Relaxed structures from a DFT study of interstitial Pd in Ta2O5 (C2/c)

They can include metastable forms and reference structures, such as a clean host or a free molecule. Learned potentials proposed many of the starting structures, and made any amorphous part.

A periodic cell (O120PdTa48), relaxed in r2SCAN:
169
Lattice="-12.8228 0 -0.0563 -3.7247 7.3006 -10.7666 -3.7247 -7.3006 -10.7666" pbc="T T T"
O -17.818 -0.352 -20.884
O -7.797 0.483 -20.187
O -10.585 -0.344 -19.54
O -13.075 0.274 -18.979
O -16.014 -0.283 -18.755
O -12.077 -2.081 -18.175
O -18.503 0.342 -18.203
Ta -10.229 -1.192 -17.6
Ta -16.664 1.231 -17.63
O -8.457 -0.49 -17.507
O -14.872 1.914 -17.525
Ta -6.682 -1.204 -17.419
Ta -13.075 1.26 -17.394
O -17.666 -2.095 -16.889
O -17.665 2.778 -16.885
O -11.242 0.354 -16.85
O -7.354 -2.704 -16.304
O -13.754 -0.263 -16.318
O -7.352 2.161 -16.299
O -16.662 0.264 -16.06
O -10.239 -2.148 -16.025
O -10.213 2.701 -15.995
O -12.752 -2.774 -15.497
O -6.339 -0.353 -15.468
O -12.735 2.094 -15.485
O -9.132 -4.362 -14.851
Ta -10.905 -3.655 -14.921
O -15.547 -1.943 -14.855
Ta -17.324 -1.237 -14.941
Ta -10.892 1.185 -14.899
O -15.53 2.932 -14.854
Ta -17.308 3.639 -14.944
Ta -13.774 -1.237 -14.754
O -9.122 0.476 -14.813
Ta -13.759 3.654 -14.758
Ta -7.354 -3.667 -14.736
Ta -7.347 1.196 -14.736
O -5.517 -2.779 -14.151
O -11.925 -0.348 -14.173
O -5.511 2.088 -14.152
O -11.92 4.525 -14.165
O -14.469 -4.587 -13.661
O -8.019 -2.16 -13.616
O -14.438 0.27 -13.645
O -8.029 2.696 -13.618
O -14.435 5.144 -13.643
O -17.327 -5.14 -13.371
O -17.32 -0.262 -13.376
O -17.317 4.59 -13.365
O -10.909 -2.694 -13.349
O -10.901 2.148 -13.33
O -7.007 -4.515 -12.788
O -13.432 -2.08 -12.818
O -7.001 0.352 -12.782
O -13.414 2.771 -12.819
O -7.006 5.202 -12.775
O -9.755 -5.339 -12.309
Ta -11.577 -6.003 -12.25
Ta -5.176 -3.631 -12.2
O -16.241 -2.896 -12.177
Ta -11.58 -1.194 -12.231
Ta -5.159 1.255 -12.219
O -16.207 1.954 -12.174
Ta -11.579 3.655 -12.229
Ta -5.167 6.097 -12.194
Ta -8.013 -6.06 -12.059
Ta -14.471 -3.617 -12.091
Ta -8.019 -1.187 -12.052
O -9.801 -0.492 -12.132
Ta -14.433 1.236 -12.076
Ta -8.032 3.662 -12.053
O -9.806 4.377 -12.128
Ta -14.434 6.108 -12.067
O -12.668 -4.491 -11.547
O -6.181 -2.077 -11.458
O -12.594 0.347 -11.49
O -6.186 2.783 -11.465
O -12.644 5.147 -11.483
O -15.132 -5.127 -10.964
O -15.107 -0.263 -10.959
O -8.679 -2.705 -10.946
O -8.69 2.167 -10.921
O -15.13 4.599 -10.947
O -8.711 7.061 -10.898
O -11.619 -7.265 -10.821
O -11.598 -2.184 -10.68
O -11.575 2.699 -10.651
O -5.16 -4.597 -10.632
O -5.15 0.294 -10.637
O -5.171 5.131 -10.624
O -7.651 -5.197 -10.111
O -14.111 -2.778 -10.136
O -7.67 -0.334 -10.099
O -14.09 2.086 -10.129
O -7.683 4.52 -10.099
Pd -10.675 -5.82 -9.759
Ta -12.282 -3.678 -9.574
Ta -5.838 -6.095 -9.509
Ta -5.809 -1.188 -9.527
Ta -12.248 1.197 -9.539
Ta -5.836 3.626 -9.515
Ta -12.278 5.986 -9.527
Ta -15.121 -6.097 -9.396
O -4.056 -1.931 -9.428
Ta -15.102 -1.226 -9.385
O -10.47 0.495 -9.447
O -4.074 2.901 -9.423
Ta -15.128 3.614 -9.394
O -10.47 5.359 -9.414
Ta -8.553 -3.578 -9.334
Ta -8.696 1.201 -9.35
Ta -8.68 6.038 -9.35
O -10.408 -3.956 -9.115
O -13.342 -5.208 -8.781
O -6.789 -2.765 -8.764
O -13.272 -0.339 -8.809
O -6.857 2.097 -8.777
O -13.28 4.477 -8.803
O -9.204 -2.014 -8.25
O -2.991 -4.602 -8.215
O -2.961 0.281 -8.223
O -9.369 2.718 -8.247
O -2.956 5.123 -8.217
O -12.361 -2.709 -7.974
O -12.251 2.155 -7.964
O -5.839 -5.13 -7.938
O -5.835 -0.244 -7.948
O -5.844 4.601 -7.947
O -8.322 -4.504 -7.385
O -14.801 -2.069 -7.434
O -8.342 0.407 -7.383
O -14.765 2.774 -7.436
Ta -12.914 -1.211 -6.866
Ta -6.49 -3.631 -6.788
O -11.141 -0.502 -6.775
Ta -6.504 1.253 -6.817
Ta -12.931 3.648 -6.84
O -11.157 4.371 -6.763
Ta -2.949 -3.63 -6.654
O -4.723 -2.916 -6.715
Ta -9.345 -1.16 -6.652
O -4.724 1.952 -6.734
Ta -9.378 3.67 -6.67
Ta -2.955 1.226 -6.642
O -7.505 -2.081 -6.073
O -13.942 0.345 -6.118
O -7.527 2.799 -6.089
O -10.02 -2.701 -5.573
O -10.036 2.164 -5.559
O -3.627 -0.276 -5.528
O -12.924 -2.161 -5.282
O -6.501 0.277 -5.257
O -12.922 2.695 -5.273
O -2.605 -2.79 -4.694
O -9.014 -0.332 -4.712
O -2.613 2.085 -4.693
Ta -13.601 1.183 -4.168
Ta -7.172 -1.225 -4.13
O -11.821 0.482 -4.083
O -5.4 -1.948 -4.04
Ta -3.623 -1.25 -3.964
Ta -10.055 1.202 -3.982
O -1.779 -0.363 -3.377
O -8.213 2.11 -3.401
O -4.266 0.25 -2.844
O -7.18 -0.234 -2.595
O -9.704 0.358 -2.046
O -12.488 -0.498 -1.393
O -2.454 0.339 -0.692

A periodic cell (O120PdTa48, charge +1, atomic moments summing to 1 μB), relaxed in r2SCAN:
169
Lattice="-12.8228 0 -0.0563 -3.7247 7.3006 -10.7666 -3.7247 -7.3006 -10.7666" pbc="T T T"
O -17.82 -0.368 -20.89
O -7.784 0.511 -20.193
O -10.592 -0.368 -19.54
O -13.091 0.263 -19.015
O -15.981 -0.265 -18.746
O -12.085 -2.084 -18.169
O -18.48 0.339 -18.202
Ta -10.24 -1.212 -17.582
Ta -16.624 1.247 -17.621
O -8.466 -0.49 -17.505
Ta -13.08 1.236 -17.45
O -14.857 1.949 -17.533
Ta -6.696 -1.21 -17.399
O -17.674 -2.083 -16.878
O -11.252 0.345 -16.864
O -17.65 2.776 -16.865
O -7.374 -2.713 -16.315
O -13.767 -0.262 -16.335
O -7.354 2.168 -16.271
O -16.641 0.272 -16.054
O -10.243 -2.162 -16.01
O -10.229 2.696 -16.037
O -12.76 -2.771 -15.482
O -6.341 -0.348 -15.466
O -12.738 2.084 -15.501
Ta -10.93 -3.664 -14.899
Ta -17.316 -1.218 -14.945
Ta -10.908 1.194 -14.911
Ta -17.293 3.616 -14.922
O -9.156 -4.387 -14.831
O -15.544 -1.933 -14.836
Ta -13.769 -1.211 -14.762
O -9.133 0.482 -14.821
O -15.528 2.907 -14.841
Ta -13.753 3.625 -14.767
Ta -7.391 -3.684 -14.747
Ta -7.363 1.189 -14.711
O -5.532 -2.78 -14.159
O -11.923 -0.342 -14.176
O -11.925 4.518 -14.177
O -5.512 2.087 -14.14
O -14.44 5.127 -13.656
O -14.422 -4.606 -13.63
O -8.034 -2.166 -13.632
O -14.434 0.276 -13.637
O -8.029 2.696 -13.605
O -17.316 -5.13 -13.388
O -17.329 -0.269 -13.366
O -17.313 4.585 -13.355
O -10.912 -2.695 -13.336
O -10.907 2.167 -13.346
O -7.039 -4.523 -12.808
O -13.405 -2.075 -12.818
O -7.009 0.344 -12.78
O -13.417 2.777 -12.809
O -7.008 5.209 -12.785
Ta -5.224 -3.62 -12.281
Ta -11.58 -6.092 -12.228
O -16.215 -2.94 -12.171
Ta -11.555 -1.184 -12.212
O -9.79 -0.467 -12.151
Ta -5.168 1.249 -12.199
O -16.21 1.941 -12.155
Ta -11.576 3.671 -12.233
Ta -5.166 6.09 -12.197
O -9.811 -5.368 -12.138
Ta -14.36 -3.615 -12.093
Ta -8.031 -1.203 -12.063
Ta -14.433 1.241 -12.066
O -9.805 4.382 -12.138
Ta -14.442 6.08 -12.089
Ta -8.043 -6.08 -12.033
Ta -8.028 3.674 -12.044
O -12.593 -4.531 -11.498
O -6.182 -2.075 -11.463
O -12.598 0.342 -11.476
O -6.19 2.79 -11.461
O -12.598 5.21 -11.489
O -15.107 -0.287 -10.96
O -15.107 4.592 -10.956
O -15.104 -5.115 -10.896
O -8.677 -2.705 -10.941
O -8.708 2.183 -10.919
O -8.721 7.016 -10.93
O -11.59 -7.045 -10.652
O -5.3 -4.694 -10.743
O -11.49 -2.175 -10.668
O -11.582 2.71 -10.656
O -5.208 0.305 -10.622
O -5.169 5.138 -10.619
O -13.924 -2.716 -10.163
O -7.708 -5.242 -10.091
O -7.726 -0.324 -10.098
O -14.097 2.086 -10.119
O -7.681 4.524 -10.095
Pd -3.534 -3.532 -9.881
Ta -5.873 -6.149 -9.516
O -10.452 -4.389 -9.457
Ta -12.226 -3.659 -9.53
Ta -5.955 -1.154 -9.499
Ta -12.249 1.222 -9.54
Ta -5.844 3.633 -9.51
Ta -12.238 6.044 -9.537
Ta -8.694 -3.669 -9.366
Ta -15.043 -1.19 -9.359
O -10.484 0.499 -9.444
O -4.068 2.928 -9.414
Ta -15.116 3.633 -9.381
O -10.476 5.33 -9.44
Ta -8.709 6.051 -9.359
Ta -15.077 -6.19 -9.337
Ta -8.725 1.241 -9.339
O -4.123 -1.687 -9.248
O -13.27 -5.206 -8.796
O -6.852 -2.776 -8.785
O -13.252 -0.342 -8.789
O -6.877 2.107 -8.764
O -13.273 4.521 -8.802
O -9.356 -2.162 -8.25
O -2.904 0.328 -8.216
O -9.399 2.731 -8.236
O -2.958 5.149 -8.218
O -2.952 -4.645 -8.12
O -5.838 -5.121 -7.984
O -12.224 -2.702 -7.957
O -12.258 2.177 -7.966
O -5.923 -0.234 -7.913
O -5.846 4.595 -7.936
O -8.339 -4.52 -7.416
O -14.746 -2.093 -7.429
O -8.382 0.374 -7.396
O -14.771 2.804 -7.426
Ta -6.508 -3.635 -6.832
Ta -12.908 -1.205 -6.835
O -11.14 -0.489 -6.752
Ta -6.531 1.272 -6.799
Ta -12.934 3.673 -6.848
O -4.726 -2.927 -6.734
Ta -9.364 -1.196 -6.681
O -4.743 1.947 -6.726
Ta -9.393 3.689 -6.658
O -11.162 4.397 -6.75
Ta -2.952 -3.601 -6.557
Ta -2.961 1.251 -6.634
O -7.519 -2.084 -6.097
O -13.935 0.344 -6.111
O -7.553 2.804 -6.08
O -10.03 -2.708 -5.565
O -3.622 -0.273 -5.534
O -10.049 2.173 -5.547
O -12.915 -2.169 -5.267
O -12.93 2.702 -5.285
O -6.526 0.286 -5.241
O -2.603 -2.78 -4.681
O -9.024 -0.354 -4.726
O -2.618 2.088 -4.693
Ta -7.177 -1.24 -4.151
Ta -13.587 1.186 -4.18
O -5.402 -1.944 -4.057
O -11.815 0.485 -4.075
Ta -3.633 -1.218 -3.951
Ta -10.035 1.182 -3.996
O -1.79 -0.348 -3.375
O -8.206 2.08 -3.402
O -4.314 0.27 -2.849
O -7.186 -0.284 -2.572
O -9.701 0.336 -2.039
O -12.488 -0.496 -1.393
O -2.494 0.306 -0.699

A periodic cell (O120PdTa48, charge +3, atomic moments summing to 0.9 μB), relaxed in r2SCAN:
169
Lattice="-12.8228 0 -0.0563 -3.7247 7.3006 -10.7666 -3.7247 -7.3006 -10.7666" pbc="T T T"
O -17.825 -0.374 -20.899
O -7.784 0.503 -20.175
Ta -18.793 1.022 -20.044
O -10.583 -0.372 -19.527
O -13.081 0.261 -19.02
O -16.003 -0.259 -18.751
O -12.078 -2.093 -18.163
O -18.508 0.365 -18.182
Ta -10.233 -1.226 -17.567
Ta -16.6 1.256 -17.611
O -8.462 -0.499 -17.487
Ta -13.062 1.232 -17.455
O -14.844 1.955 -17.535
Ta -6.705 -1.237 -17.371
O -17.672 -2.085 -16.871
O -11.251 0.335 -16.856
O -17.651 2.782 -16.885
O -13.777 -0.267 -16.351
O -7.386 -2.731 -16.305
O -7.33 2.156 -16.306
O -10.237 -2.17 -15.991
O -16.63 0.274 -16.048
O -10.227 2.694 -16.031
O -12.759 -2.775 -15.479
O -6.336 -0.355 -15.458
O -12.731 2.073 -15.5
Ta -10.938 -3.664 -14.887
Ta -17.306 -1.211 -14.943
Ta -10.896 1.192 -14.908
Ta -17.285 3.61 -14.911
O -9.161 -4.393 -14.802
O -15.543 -1.942 -14.806
Ta -13.771 -1.201 -14.778
O -9.12 0.485 -14.813
O -15.522 2.901 -14.847
Ta -13.744 3.616 -14.78
Ta -7.411 -3.679 -14.726
Ta -7.351 1.196 -14.717
O -11.922 -0.351 -14.162
O -11.914 4.515 -14.183
O -5.515 -2.783 -14.136
O -5.501 2.081 -14.14
O -14.459 -4.603 -13.681
O -14.437 5.125 -13.676
O -8.026 -2.168 -13.615
O -14.423 0.282 -13.643
O -8.009 2.704 -13.616
O -17.302 -5.131 -13.365
O -17.319 -0.275 -13.359
O -17.31 4.588 -13.355
O -10.93 -2.703 -13.315
O -10.9 2.164 -13.342
O -7.021 -4.526 -12.769
O -13.423 -2.078 -12.823
O -7.003 0.345 -12.775
O -13.406 2.79 -12.814
O -6.997 5.215 -12.777
Ta -5.274 -3.64 -12.295
Ta -11.568 -6.129 -12.246
Ta -14.278 -3.651 -12.163
Ta -11.557 -1.17 -12.215
Ta -5.154 1.239 -12.189
O -16.206 1.946 -12.161
Ta -11.556 3.684 -12.248
Ta -5.156 6.095 -12.189
O -9.815 -5.372 -12.12
O -9.792 -0.481 -12.113
Ta -14.421 1.264 -12.082
O -9.786 4.382 -12.139
Ta -14.439 6.062 -12.106
Ta -8.055 -6.108 -12.004
O -16.209 -3.004 -11.998
Ta -8.016 -1.194 -12.045
Ta -8.01 3.666 -12.042
O -12.631 -4.54 -11.499
O -6.173 -2.08 -11.463
O -12.592 0.357 -11.481
O -6.176 2.776 -11.452
O -12.589 5.215 -11.49
O -15.102 -0.25 -10.954
O -15.101 4.588 -10.959
O -15.148 -5.135 -10.876
O -8.68 -2.706 -10.936
O -8.689 2.167 -10.925
O -8.704 7.002 -10.919
O -11.596 -7.046 -10.651
O -11.636 -2.177 -10.661
O -11.559 2.729 -10.657
O -5.227 -4.599 -10.637
O -5.15 0.269 -10.614
O -5.167 5.141 -10.613
O -7.682 -5.235 -10.087
Pd -16.18 -3.65 -10.051
O -14.11 -2.752 -10.096
O -7.679 -0.345 -10.084
O -14.082 2.098 -10.12
O -7.673 4.513 -10.088
Ta -12.214 1.259 -9.555
Ta -5.881 -6.155 -9.494
Ta -12.242 -3.667 -9.502
Ta -5.908 -1.175 -9.495
Ta -5.83 3.631 -9.503
Ta -12.223 6.032 -9.535
O -10.474 -4.371 -9.448
Ta -8.693 -3.664 -9.362
O -10.468 0.497 -9.445
O -4.055 2.929 -9.407
Ta -15.106 3.635 -9.381
O -10.467 5.322 -9.428
O -4.064 -1.906 -9.318
Ta -15.03 -1.048 -9.313
Ta -8.703 1.233 -9.34
Ta -8.697 6.031 -9.338
O -13.293 -5.213 -8.792
O -6.843 -2.776 -8.782
O -13.254 -0.319 -8.784
O -6.858 2.092 -8.762
O -13.265 4.522 -8.797
O -9.359 -2.162 -8.262
O -3 -4.556 -8.235
O -2.993 0.345 -8.204
O -9.377 2.716 -8.235
O -2.942 5.158 -8.209
O -5.832 -5.134 -7.961
O -12.249 -2.696 -7.95
O -12.247 2.18 -7.964
O -5.844 -0.25 -7.921
O -5.841 4.589 -7.926
O -8.335 -4.519 -7.419
O -14.759 -2.069 -7.416
O -8.347 0.351 -7.402
O -14.767 2.792 -7.42
Ta -6.504 -3.642 -6.829
Ta -12.908 -1.194 -6.806
O -11.134 -0.492 -6.75
Ta -6.53 1.259 -6.805
Ta -12.925 3.671 -6.839
O -4.716 -2.929 -6.726
Ta -9.362 -1.206 -6.688
O -4.745 1.963 -6.702
Ta -9.386 3.674 -6.654
O -11.154 4.389 -6.743
Ta -2.977 1.287 -6.583
Ta -2.945 -3.583 -6.543
O -7.513 -2.089 -6.096
O -13.939 0.352 -6.106
O -7.543 2.789 -6.071
O -10.02 -2.719 -5.58
O -10.04 2.15 -5.559
O -3.619 -0.261 -5.518
O -12.911 -2.168 -5.255
O -12.93 2.702 -5.273
O -6.517 0.274 -5.246
O -2.604 -2.778 -4.693
O -9.015 -0.37 -4.733
O -2.621 2.095 -4.675
Ta -7.156 -1.258 -4.167
Ta -13.573 1.186 -4.169
O -5.387 -1.951 -4.054
O -11.811 0.471 -4.078
Ta -10.023 1.147 -4.019
Ta -3.624 -1.21 -3.936
O -1.784 -0.341 -3.367
O -8.223 2.077 -3.395
O -4.31 0.274 -2.837
O -7.181 -0.295 -2.575
O -9.707 0.337 -2.044
O -12.479 -0.5 -1.393
O -2.462 0.344 -0.685

A periodic cell (O50PdTa20, charge +1, atomic moments summing to 1 μB), relaxed in r2SCAN:
71
Lattice="6.4114 -7.3006 0.0282 -7.7548 -2.4335 5.341 -5.068 -7.3006 -5.3974" pbc="T T T"
Ta -0.789 -13.379 -4.119
Ta -3.698 -10.963 -3.978
O -5.443 -6.811 -4.029
Ta -3.669 -6.083 -3.975
O -1.84 -14.925 -3.397
O -1.849 -10.102 -3.378
O -4.348 -9.452 -2.854
O 2.084 -11.877 -2.836
O -7.192 -9.932 -2.651
O -0.802 -7.523 -2.614
O -0.82 -12.438 -2.536
O -3.338 -11.809 -2.025
O 3.058 -9.334 -1.984
O -3.318 -6.944 -2.02
Ta -7.965 -8.464 -1.573
O -6.12 -12.619 -1.362
Ta -1.493 -10.935 -1.433
O 0.277 -10.213 -1.365
Ta -1.487 -6.049 -1.437
Ta -4.359 -13.357 -1.318
Ta 2.061 -10.895 -1.277
Ta -4.314 -8.49 -1.289
O -6.139 -7.794 -1.293
O 0.298 -5.349 -1.342
Ta 2.086 -6.02 -1.221
O -2.534 -14.222 -0.73
O -8.958 -11.885 -0.711
O -2.513 -9.375 -0.71
O 3.913 -6.914 -0.666
O -2.494 -4.494 -0.72
O -5.015 -14.859 -0.177
O 1.404 -7.552 -0.155
O -4.994 -5.115 -0.193
O -5.003 -9.985 -0.143
O -7.914 -9.73 -0.112
O 1.367 -2.684 -0.144
O -7.855 -14.314 0.147
O -1.489 -11.882 0.139
O -1.481 -7.022 0.121
O -1.468 -2.116 0.122
O -10.388 -10.063 0.647
O -3.998 -2.758 0.647
O -4.002 -12.501 0.666
O -3.976 -7.606 0.662
O 2.422 -5.188 0.694
Pd -6.957 -8.286 0.909
Ta -8.592 -11.053 1.23
Ta -2.162 -8.512 1.25
Ta -8.605 -6.048 1.218
Ta -2.126 -3.609 1.197
O -6.785 -11.676 1.341
O -0.396 -9.247 1.301
O -0.384 -4.383 1.321
Ta -5.003 -10.985 1.417
Ta 1.361 -8.533 1.397
Ta -4.857 -5.972 1.422
O -6.717 -6.437 1.617
O -3.19 -10.045 1.987
O -9.586 -7.628 1.951
O -3.117 -5.17 2.004
O -5.7 -9.422 2.517
O 0.704 -7.018 2.514
O -5.572 -4.455 2.507
O -2.138 -7.551 2.82
O -8.656 -5.097 2.796
O -4.686 -2.036 3.341
O -4.63 -6.937 3.359
Ta -2.815 -10.877 3.921
O -1.047 -10.187 4.014
Ta -2.806 -6.067 3.964
Ta -5.685 -3.605 4.112

A periodic cell (O50PdTa20, charge +1, atomic moments summing to 1 μB), relaxed in r2SCAN:
71
Lattice="6.4114 -7.3006 0.0282 -7.7548 -2.4335 5.341 -5.068 -7.3006 -5.3974" pbc="T T T"
Ta -0.773 -13.39 -4.12
O -5.418 -6.795 -4.058
Ta -3.67 -10.919 -3.953
Ta -3.643 -6.101 -3.974
O -1.803 -10.06 -3.382
O -1.77 -14.918 -3.329
O 2.089 -11.877 -2.838
O -4.313 -9.424 -2.844
O -0.985 -7.465 -2.748
O -7.187 -9.96 -2.557
O -0.785 -12.429 -2.548
O -3.31 -11.799 -2.022
O 3.116 -9.373 -1.977
O -3.325 -6.895 -2.009
Ta -1.458 -5.978 -1.461
O -6.082 -12.608 -1.366
Ta -1.511 -10.971 -1.444
Ta -7.826 -8.438 -1.433
Pd 0.411 -8.106 -1.422
Ta -4.32 -13.351 -1.253
Ta 2.125 -10.961 -1.26
O 0.305 -10.309 -1.331
Ta -4.293 -8.447 -1.272
O -6.066 -7.736 -1.336
O 0.322 -5.239 -1.335
Ta 2.116 -5.937 -1.199
O -8.9 -11.808 -0.756
O -2.472 -14.223 -0.676
O -2.47 -9.367 -0.702
O 3.962 -6.891 -0.675
O -2.465 -4.486 -0.692
O -4.998 -14.841 -0.156
O -4.966 -5.143 -0.184
O 1.405 -2.68 -0.151
O -4.982 -9.953 -0.149
O -7.861 -14.297 0.105
O -7.857 -9.453 0.098
O 1.614 -7.445 0.074
O -1.451 -7.031 0.081
O -1.473 -11.872 0.153
O -1.474 -2.125 0.154
O -10.415 -10.065 0.583
O -3.973 -12.475 0.679
O -3.952 -7.619 0.679
O 2.462 -5.137 0.705
O -3.977 -2.77 0.68
Ta -8.557 -11.024 1.084
Ta -2.135 -8.521 1.244
Ta -8.532 -6.07 1.242
O -6.762 -11.658 1.275
O -0.34 -9.209 1.339
O -6.762 -6.79 1.322
O -0.359 -4.352 1.347
Ta -2.13 -3.628 1.284
Ta -4.976 -10.938 1.395
Ta -4.989 -6.071 1.401
Ta 1.453 -8.579 1.569
O -3.166 -10.037 1.989
O -9.585 -7.587 1.962
O -3.144 -5.181 1.99
O -5.665 -4.569 2.498
O -5.689 -9.473 2.603
O 0.745 -7.029 2.594
O -2.108 -7.535 2.805
O -8.539 -5.091 2.8
O -4.628 -6.917 3.34
O -4.631 -2.072 3.382
Ta -2.831 -10.906 3.95
Ta -2.757 -6.058 3.919
O -1.05 -10.181 4.001
Ta -5.72 -3.617 4.081

A periodic cell (O50PdTa20, charge +4), relaxed in HSE06:
71
Lattice="6.4114 -7.3006 0.0282 -7.7548 -2.4335 5.341 -5.068 -7.3006 -5.3974" pbc="T T T"
Ta -0.792 -13.423 -4.102
O -5.395 -6.771 -4.064
Ta -3.607 -10.877 -4.007
Ta -3.589 -6.285 -3.878
O -1.784 -14.931 -3.388
O -1.77 -10.06 -3.386
O 2.059 -11.815 -2.942
O -4.262 -9.417 -2.888
O -0.787 -12.415 -2.572
O -7.189 -10.016 -2.625
O -0.802 -7.532 -2.612
O -3.281 -11.813 -2.094
O 3.113 -9.345 -2.003
O -3.309 -6.92 -2.037
Ta -7.815 -8.564 -1.512
Ta -1.404 -6.028 -1.468
Ta -4.104 -13.391 -1.446
Ta -1.426 -10.915 -1.449
O -6.074 -7.824 -1.383
O 0.351 -10.256 -1.32
Ta -4.309 -8.539 -1.267
O 0.348 -5.331 -1.322
O -6.056 -12.777 -1.222
Ta 2.139 -10.881 -1.224
Ta 2.098 -6.051 -1.16
O -8.855 -11.819 -0.762
O -2.51 -14.28 -0.742
O -2.452 -9.371 -0.718
O 3.995 -6.904 -0.676
O -2.453 -4.504 -0.731
O -4.965 -10.017 -0.187
O 1.484 -7.57 -0.153
O -4.948 -5.153 -0.248
O 1.468 -2.697 -0.202
O -5.015 -14.86 -0.124
O -1.643 -11.918 0.088
O -7.858 -9.481 0.077
O -1.437 -6.999 0.095
O -1.431 -2.148 0.119
O -7.742 -14.21 0.164
Pd -5.991 -13.393 0.639
O -10.367 -10.101 0.588
O -3.952 -7.636 0.636
O -3.95 -2.788 0.604
O -4.18 -12.558 0.684
O 2.529 -5.16 0.654
Ta -8.54 -10.948 1.188
Ta -2.063 -8.471 1.182
Ta -8.534 -6.114 1.232
Ta -2.043 -3.663 1.189
O -0.323 -9.238 1.287
O -6.774 -6.779 1.269
Ta -4.997 -6.101 1.307
O -6.723 -11.687 1.356
Ta 1.444 -8.585 1.403
O -0.299 -4.352 1.356
Ta -4.907 -10.718 1.509
O -3.128 -10.043 1.974
O -9.582 -7.643 1.951
O -3.096 -5.207 1.967
O 0.749 -7.024 2.442
O -5.611 -4.607 2.438
O -5.704 -9.35 2.506
O -8.571 -5.111 2.748
O -2.094 -7.558 2.78
O -4.607 -6.943 3.337
O -4.631 -2.082 3.29
Ta -2.911 -6.078 3.765
Ta -2.748 -10.904 3.938
O -0.981 -10.246 3.991
Ta -5.626 -3.657 3.992

A periodic cell (O50PdTa20, charge +3, net moment 1 μB), relaxed in HSE06:
71
Lattice="6.4114 -7.3006 0.0282 -7.7548 -2.4335 5.341 -5.068 -7.3006 -5.3974" pbc="T T T"
Ta -0.802 -13.424 -4.122
O -5.402 -6.759 -4.073
Ta -3.606 -10.906 -4.014
Ta -3.601 -6.249 -3.89
O -1.798 -14.942 -3.391
O -1.77 -10.06 -3.407
O 2.069 -11.842 -2.891
O -4.263 -9.433 -2.882
O -0.783 -12.404 -2.603
O -7.191 -10.016 -2.613
O -0.811 -7.528 -2.607
O -3.269 -11.811 -2.077
O 3.139 -9.37 -2.013
O -3.303 -6.928 -2.04
Ta -1.412 -10.916 -1.453
Ta -7.825 -8.547 -1.506
Ta -1.41 -6.021 -1.466
Ta -4.13 -13.367 -1.399
O -6.074 -7.825 -1.396
O 0.359 -10.234 -1.343
Ta -4.307 -8.531 -1.282
O 0.347 -5.341 -1.347
O -6.066 -12.764 -1.228
Ta 2.134 -10.879 -1.21
Ta 2.102 -6.057 -1.207
O -8.856 -11.811 -0.762
O -2.497 -14.271 -0.742
O -2.454 -9.381 -0.721
O 3.962 -6.946 -0.683
O -2.451 -4.502 -0.72
O -4.97 -10.013 -0.189
O 1.461 -7.572 -0.156
O -4.945 -5.144 -0.237
O 1.471 -2.7 -0.194
O -5.001 -14.848 -0.11
O -7.911 -14.316 0.058
O -1.509 -11.912 0.08
O -7.867 -9.469 0.077
O -1.439 -7.001 0.089
O -1.434 -2.157 0.127
O -10.374 -10.091 0.598
O -3.951 -7.64 0.628
O -3.95 -2.78 0.62
Pd -6.035 -13.387 0.698
O -3.981 -12.479 0.653
O 2.466 -5.2 0.666
Ta -8.544 -10.938 1.192
Ta -2.071 -8.475 1.185
Ta -8.538 -6.087 1.225
Ta -2.059 -3.67 1.212
O -0.328 -9.227 1.299
O -6.768 -6.783 1.256
Ta -5.003 -6.108 1.317
O -6.73 -11.641 1.382
Ta 1.438 -8.556 1.401
O -0.308 -4.352 1.363
Ta -4.877 -10.781 1.471
O -9.578 -7.628 1.948
O -3.118 -10.036 1.981
O -3.118 -5.206 1.957
O -5.623 -4.605 2.447
O -5.668 -9.393 2.504
O 0.758 -7.023 2.486
O -2.095 -7.541 2.765
O -8.535 -5.109 2.76
O -4.623 -6.948 3.307
O -4.633 -2.085 3.302
Ta -2.892 -6.076 3.802
Ta -2.752 -10.921 3.946
O -0.984 -10.243 4.004
Ta -5.629 -3.652 3.999

A periodic cell (O50PdTa20, charge +2, net moment 2 μB), relaxed in HSE06:
71
Lattice="6.4114 -7.3006 0.0282 -7.7548 -2.4335 5.341 -5.068 -7.3006 -5.3974" pbc="T T T"
Ta -0.802 -13.435 -4.107
O -5.406 -6.767 -4.066
Ta -3.613 -10.932 -3.982
Ta -3.604 -6.211 -3.917
O -1.795 -14.956 -3.378
O -1.777 -10.076 -3.377
O 2.105 -11.951 -2.754
O -4.277 -9.467 -2.849
O -0.784 -12.424 -2.579
O -7.194 -10.021 -2.585
O -0.814 -7.536 -2.566
O -3.275 -11.838 -2.044
O 3.128 -9.389 -1.985
O -3.286 -6.97 -2.026
Ta -7.84 -8.541 -1.478
Ta -4.182 -13.396 -1.366
O -6.071 -12.756 -1.356
Ta -1.43 -10.937 -1.432
O -6.076 -7.836 -1.376
Ta -1.431 -6.045 -1.431
O 0.345 -10.259 -1.327
Ta -4.301 -8.52 -1.276
O 0.336 -5.366 -1.322
Ta 2.123 -10.91 -1.188
Ta 2.104 -6.054 -1.198
O -2.474 -14.259 -0.727
O -8.854 -11.819 -0.736
O -2.458 -9.399 -0.699
O 3.959 -6.958 -0.66
O -2.454 -4.52 -0.677
O -4.917 -14.944 -0.158
O -4.961 -10.015 -0.165
O -4.963 -5.144 -0.162
O 1.47 -2.715 -0.156
O 1.465 -7.588 -0.141
O -7.916 -14.324 0.08
O -1.518 -11.915 0.115
O -7.9 -9.456 0.1
O -1.449 -7.022 0.122
O -1.446 -2.17 0.147
O -10.387 -10.123 0.636
O -4.018 -12.517 0.684
O -3.957 -7.654 0.652
O 2.46 -5.217 0.696
O -3.95 -2.797 0.661
Pd -6.092 -13.404 0.754
Ta -8.569 -10.939 1.227
Ta -2.089 -8.508 1.218
Ta -8.547 -6.103 1.238
Ta -2.072 -3.678 1.244
O -0.334 -9.238 1.322
O -6.778 -6.799 1.295
O -6.756 -11.532 1.424
Ta 1.437 -8.566 1.413
Ta -5.006 -6.13 1.372
O -0.316 -4.362 1.362
Ta -4.905 -10.819 1.472
O -3.122 -10.062 2.002
O -9.572 -7.641 1.967
O -3.132 -5.219 1.983
O -5.633 -9.389 2.53
O 0.771 -7.039 2.499
O -5.635 -4.623 2.498
O -2.122 -7.573 2.792
O -8.547 -5.129 2.779
O -4.627 -6.953 3.339
O -4.636 -2.099 3.328
Ta -2.851 -6.062 3.835
Ta -2.773 -10.941 3.96
O -0.999 -10.268 4.023
Ta -5.636 -3.655 4.04
